Relaxed structures: Immm K2PtS2(011) on P3121 Se(10-10)

7 cells of K2PtS2(011) on 7 of Se(10-10), with [51-1] along [1-21-6]; the film is strained by +2.2% and +0.7% in the plane and −1.0% along its normal. The learned potential PET-MAD placed the film on the substrate, for up to three pairs of terminations. DFT then relaxed up to 6 Å on each side of the interface, with the rest of the substrate held and the rest of the film rigid, and the same atoms of each slab alone.

The interface (56 K, 28 Pt, 56 S and 126 Se atoms), relaxed in r2SCAN+rVV10:
266
Lattice="4.312 10.0624 0 -12.9359 5.0312 0 0 0 57.6" pbc="T T F"
Se -10.334 4.926 7.181
Se -6.022 4.926 7.181
Se -1.71 4.926 7.181
Se -10.334 9.957 7.181
Se -6.022 9.957 7.181
Se -1.71 9.957 7.181
Se 2.602 9.957 7.181
Se -3.127 1.598 7.96
Se -11.751 6.629 7.96
Se -7.439 6.629 7.96
Se -3.127 6.629 7.96
Se 1.185 6.629 7.96
Se -7.439 11.66 7.96
Se -3.127 11.66 7.96
Se -6.004 3.26 8.876
Se -1.692 3.26 8.876
Se -10.316 8.291 8.876
Se -6.004 8.291 8.876
Se -1.692 8.291 8.876
Se 2.619 8.291 8.876
Se -6.005 13.322 8.876
Se -12.48 5.018 11.06
Se -8.168 5.018 11.06
Se -3.856 5.018 11.06
Se 0.456 5.018 11.06
Se -8.168 10.049 11.06
Se -3.856 10.049 11.06
Se 0.456 10.05 11.06
Se -0.982 1.677 11.905
Se -9.606 6.708 11.905
Se -5.294 6.708 11.905
Se -0.982 6.708 11.905
Se -9.606 11.739 11.905
Se -5.294 11.739 11.905
Se -0.982 11.739 11.905
Se -8.133 3.354 12.756
Se -3.821 3.354 12.756
Se 0.491 3.354 12.756
Se -8.133 8.385 12.756
Se -3.821 8.385 12.756
Se 0.491 8.385 12.756
Se -8.133 13.417 12.756
Se -10.289 5.031 14.788
Se -5.977 5.031 14.788
Se -1.665 5.031 14.788
Se -10.289 10.062 14.788
Se -5.977 10.062 14.788
Se -1.665 10.062 14.788
Se 2.647 10.062 14.788
Se -3.138 1.677 15.639
Se -11.762 6.708 15.639
Se -7.45 6.708 15.639
Se -3.138 6.708 15.639
Se 1.174 6.708 15.639
Se -7.45 11.739 15.639
Se -3.138 11.739 15.639
Se -5.977 3.354 16.49
Se -1.665 3.354 16.49
Se -10.289 8.385 16.49
Se -5.977 8.385 16.49
Se -1.665 8.385 16.49
Se 2.647 8.385 16.49
Se -5.977 13.417 16.49
Se -12.445 5.031 18.523
Se -8.133 5.031 18.523
Se -3.821 5.031 18.523
Se 0.491 5.031 18.523
Se -8.133 10.062 18.523
Se -3.821 10.062 18.523
Se 0.491 10.062 18.523
Se -0.982 1.677 19.374
Se -9.606 6.708 19.374
Se -5.294 6.708 19.374
Se -0.982 6.708 19.374
Se -9.606 11.739 19.374
Se -5.294 11.739 19.374
Se -0.982 11.739 19.374
Se -8.133 3.354 20.224
Se -3.821 3.354 20.224
Se 0.491 3.354 20.224
Se -8.133 8.385 20.224
Se -3.821 8.385 20.224
Se 0.491 8.385 20.224
Se -8.133 13.417 20.224
Se -10.289 5.031 22.257
Se -5.977 5.031 22.257
Se -1.665 5.031 22.257
Se -10.289 10.062 22.257
Se -5.977 10.062 22.257
Se -1.665 10.062 22.257
Se 2.647 10.062 22.257
Se -11.741 6.715 23.141
Se -7.468 6.711 23.08
Se -3.149 6.698 23.114
Se -7.439 11.752 23.099
Se -3.147 11.754 23.069
Se -3.088 1.683 23.16
Se 1.239 6.712 23.209
Se -5.995 3.366 23.961
Se -1.608 3.365 23.963
Se -10.283 8.401 23.963
Se -6.01 8.385 23.958
Se -1.686 8.388 23.965
Se 2.731 8.396 23.966
Se -5.971 13.428 23.953
Se -3.833 10.149 25.798
Se -3.756 4.964 25.999
Se -8.08 5.189 26.019
Se 0.467 9.906 26.089
Se -7.976 10.222 26.1
Se -12.287 5.122 26.285
Se -1.008 11.616 26.698
Se 0.628 4.92 26.752
Se -5.188 6.706 26.848
Se -5.145 11.807 26.936
Se -0.996 1.599 27.02
Se -9.344 11.853 27.133
Se -0.941 6.634 27.207
Se -9.302 6.861 27.207
Se -3.677 8.438 27.443
Se -7.827 3.387 27.547
Se -4.02 3.298 27.677
Se -7.699 8.552 27.803
Se -7.901 13.54 28.03
Se 0.199 8.488 28.15
Se 0.204 3.248 28.388
K 2.613 10.198 30.234
K -3.624 10.9 30.246
K -9.788 11.599 30.442
K -2.416 3.728 30.549
K -8.633 4.492 30.521
K -3.036 7.266 30.465
K -9.268 7.992 30.594
S -5.329 5.055 30.895
S -11.491 5.763 30.894
S -5.962 8.629 30.891
S -0.358 11.508 30.882
S -6.576 12.223 30.876
S 0.959 4.371 31.03
S 0.294 7.911 30.979
Pt 0.26 2.378 32.126
Pt -5.91 3.089 32.088
Pt -0.36 5.969 32.144
Pt -6.532 6.684 32.122
Pt -0.994 9.556 32.083
Pt -7.159 10.271 32.105
Pt -7.773 13.868 32.106
S -0.412 0.418 33.279
S -7.148 4.715 33.32
S -1.638 7.603 33.307
S -7.765 8.325 33.342
S -2.259 11.18 33.253
S -8.388 11.914 33.318
S -0.981 4.01 33.352
K -3.355 1.705 33.817
K -3.978 5.305 33.849
K 1.611 8.207 33.845
K -4.576 8.914 33.818
K -5.184 12.482 33.81
K -10.128 6.013 33.856
K -10.703 9.635 33.902
K -0.461 2.253 35.958
K -6.621 2.972 35.958
K -1.077 5.847 35.958
K -7.237 6.566 35.958
K -1.693 9.441 35.958
K -7.853 10.159 35.958
K -8.469 13.753 35.958
S -3.407 3.554 36.463
S -9.567 4.272 36.463
S 2.137 6.429 36.463
S -4.023 7.147 36.463
S -10.183 7.866 36.463
S 1.521 10.022 36.463
S -4.639 10.741 36.463
Pt -4.022 1.596 37.671
Pt 1.522 4.471 37.671
Pt -4.638 5.189 37.671
Pt -10.798 5.908 37.671
Pt 0.906 8.064 37.671
Pt -5.254 8.783 37.671
Pt -5.87 12.377 37.671
S 0.9 2.512 38.873
S -5.26 3.23 38.873
S 0.284 6.105 38.873
S -5.876 6.824 38.873
S -0.332 9.699 38.873
S -6.492 10.418 38.873
S -7.108 14.012 38.873
K -2.045 3.812 39.384
K -8.205 4.531 39.384
K -2.661 7.406 39.384
K -8.821 8.124 39.384
K 2.883 10.281 39.384
K -3.277 10.999 39.384
K -9.437 11.718 39.384
K 0.81 4.341 41.525
K -5.35 5.06 41.525
K -11.51 5.779 41.525
K 0.194 7.935 41.525
K -5.966 8.653 41.525
K -0.422 11.528 41.525
K -6.582 12.247 41.525
S -1.519 2.048 42.03
S -2.135 5.641 42.03
S -8.295 6.36 42.03
S 3.409 8.516 42.03
S -2.751 9.235 42.03
S -8.911 9.954 42.03
S -3.367 12.829 42.03
Pt -2.751 3.684 43.238
Pt -8.911 4.402 43.238
Pt 2.793 6.559 43.238
Pt -3.367 7.277 43.238
Pt -9.527 7.996 43.238
Pt 2.177 10.152 43.238
Pt -3.983 10.871 43.238
S -3.373 1.724 44.44
S -3.989 5.318 44.44
S -10.149 6.037 44.44
S 1.555 8.193 44.44
S -4.605 8.912 44.44
S -10.765 9.631 44.44
S -5.221 12.506 44.44
K -0.158 2.306 44.951
K -6.318 3.025 44.951
K -0.774 5.9 44.951
K -6.934 6.619 44.951
K -1.39 9.494 44.951
K -7.55 10.212 44.951
K -8.166 13.806 44.951
K -3.435 3.562 47.041
K -9.595 4.281 47.041
K 2.109 6.437 47.041
K -4.051 7.156 47.041
K -10.211 7.875 47.041
K 1.493 10.031 47.041
K -4.667 10.75 47.041
S -0.235 4.15 47.578
S -6.395 4.869 47.578
S -12.555 5.588 47.578
S -0.851 7.744 47.578
S -7.011 8.463 47.578
S -1.468 11.338 47.578
S -7.627 12.057 47.578
Pt -0.863 2.192 48.781
Pt -7.023 2.911 48.781
Pt -1.479 5.785 48.781
Pt -7.639 6.504 48.781
Pt -2.095 9.379 48.781
Pt -8.255 10.098 48.781
Pt -8.871 13.692 48.781
S -2.067 3.834 49.996
S -8.227 4.553 49.996
S -2.683 7.428 49.996
S -8.843 8.146 49.996
S 2.861 10.303 49.996
S -3.299 11.021 49.996
S -9.459 11.74 49.996
K 1.23 4.452 50.368
K -4.93 5.171 50.368
K -11.09 5.89 50.368
K 0.614 8.046 50.368
K -5.546 8.765 50.368
K -0.002 11.64 50.368
K -6.162 12.358 50.368

The strained slab of Immm K2PtS2(011) alone (56 K, 28 Pt and 56 S atoms), relaxed in r2SCAN+rVV10:
140
Lattice="4.312 10.0624 0 -12.9359 5.0312 0 0 0 33.6" pbc="T T F"
K -2.427 3.704 6.905
K -8.586 4.425 6.902
K -3.042 7.299 6.902
K -9.204 8.016 6.905
K 2.501 10.174 6.903
K -3.658 10.893 6.904
K -9.817 11.611 6.902
S 0.858 4.323 7.229
S -5.303 5.042 7.229
S -11.463 5.761 7.228
S 0.242 7.917 7.228
S -5.918 8.637 7.229
S -0.374 11.511 7.229
S -6.534 12.23 7.229
Pt 0.269 2.372 8.455
Pt -5.891 3.091 8.455
Pt -0.347 5.966 8.455
Pt -6.507 6.684 8.454
Pt -0.963 9.559 8.455
Pt -7.123 10.278 8.456
Pt -7.739 13.871 8.455
S -0.354 0.415 9.669
S -0.968 4.009 9.67
S -7.129 4.728 9.67
S -1.585 7.602 9.67
S -7.745 8.321 9.67
S -2.2 11.196 9.67
S -8.361 11.915 9.67
K -3.33 1.715 10.201
K -3.948 5.31 10.2
K -10.11 6.026 10.202
K 1.596 8.183 10.201
K -4.563 8.901 10.201
K -10.721 9.623 10.199
K -5.177 12.496 10.199
K -0.432 2.257 12.307
K -6.592 2.976 12.307
K -1.048 5.851 12.307
K -7.208 6.57 12.307
K -1.664 9.445 12.307
K -7.824 10.163 12.307
K -8.44 13.757 12.307
S -3.378 3.558 12.812
S -9.538 4.276 12.812
S 2.166 6.432 12.812
S -3.994 7.151 12.812
S -10.154 7.87 12.812
S 1.55 10.026 12.812
S -4.61 10.745 12.812
Pt -3.993 1.6 14.02
Pt 1.551 4.475 14.02
Pt -4.609 5.193 14.02
Pt -10.769 5.912 14.02
Pt 0.935 8.068 14.02
Pt -5.225 8.787 14.02
Pt -5.841 12.381 14.02
S 0.929 2.515 15.222
S -5.231 3.234 15.222
S 0.313 6.109 15.222
S -5.847 6.828 15.222
S -0.303 9.703 15.222
S -6.463 10.422 15.222
S -7.079 14.015 15.222
K -2.016 3.816 15.733
K -8.176 4.535 15.733
K -2.632 7.41 15.733
K -8.792 8.128 15.733
K 2.912 10.285 15.733
K -3.248 11.003 15.733
K -9.408 11.722 15.733
K 0.839 4.345 17.874
K -5.321 5.064 17.874
K -11.481 5.782 17.874
K 0.223 7.939 17.874
K -5.937 8.657 17.874
K -0.393 11.532 17.874
K -6.553 12.251 17.874
S -1.49 2.052 18.379
S -2.106 5.645 18.379
S -8.266 6.364 18.379
S 3.438 8.52 18.379
S -2.722 9.239 18.379
S -8.882 9.958 18.379
S -3.338 12.833 18.379
Pt -2.722 3.687 19.587
Pt -8.882 4.406 19.587
Pt -3.338 7.281 19.587
Pt -9.498 8 19.587
Pt 2.206 10.156 19.587
Pt -3.954 10.875 19.587
Pt -10.114 11.594 19.587
S -3.344 1.728 20.788
S -3.96 5.322 20.788
S -10.12 6.041 20.788
S 1.584 8.197 20.788
S -4.576 8.916 20.788
S -10.736 9.635 20.788
S -5.192 12.51 20.788
K -0.129 2.31 21.3
K -6.289 3.029 21.3
K -0.745 5.904 21.3
K -6.905 6.622 21.3
K -1.361 9.497 21.3
K -7.521 10.216 21.3
K -8.137 13.81 21.3
K -3.406 3.566 23.389
K -9.566 4.285 23.389
K 2.138 6.441 23.389
K -4.022 7.16 23.389
K -10.182 7.879 23.389
K 1.522 10.035 23.389
K -4.638 10.754 23.389
S -0.206 4.154 23.926
S -6.367 4.873 23.926
S -12.526 5.592 23.926
S -0.822 7.748 23.926
S -6.982 8.467 23.926
S -1.438 11.342 23.926
S -7.598 12.06 23.926
Pt -0.834 2.196 25.129
Pt -6.994 2.914 25.129
Pt -1.45 5.789 25.129
Pt -7.61 6.508 25.129
Pt -2.066 9.383 25.129
Pt -8.226 10.102 25.129
Pt -8.842 13.696 25.129
S -2.038 3.838 26.345
S -8.198 4.557 26.345
S -2.654 7.432 26.345
S -8.814 8.15 26.345
S 2.89 10.307 26.345
S -3.27 11.025 26.345
S -9.43 11.744 26.345
K 1.259 4.456 26.717
K -4.901 5.175 26.717
K -11.061 5.894 26.717
K 0.643 8.05 26.717
K -5.517 8.769 26.717
K 0.027 11.644 26.717
K -6.133 12.362 26.717
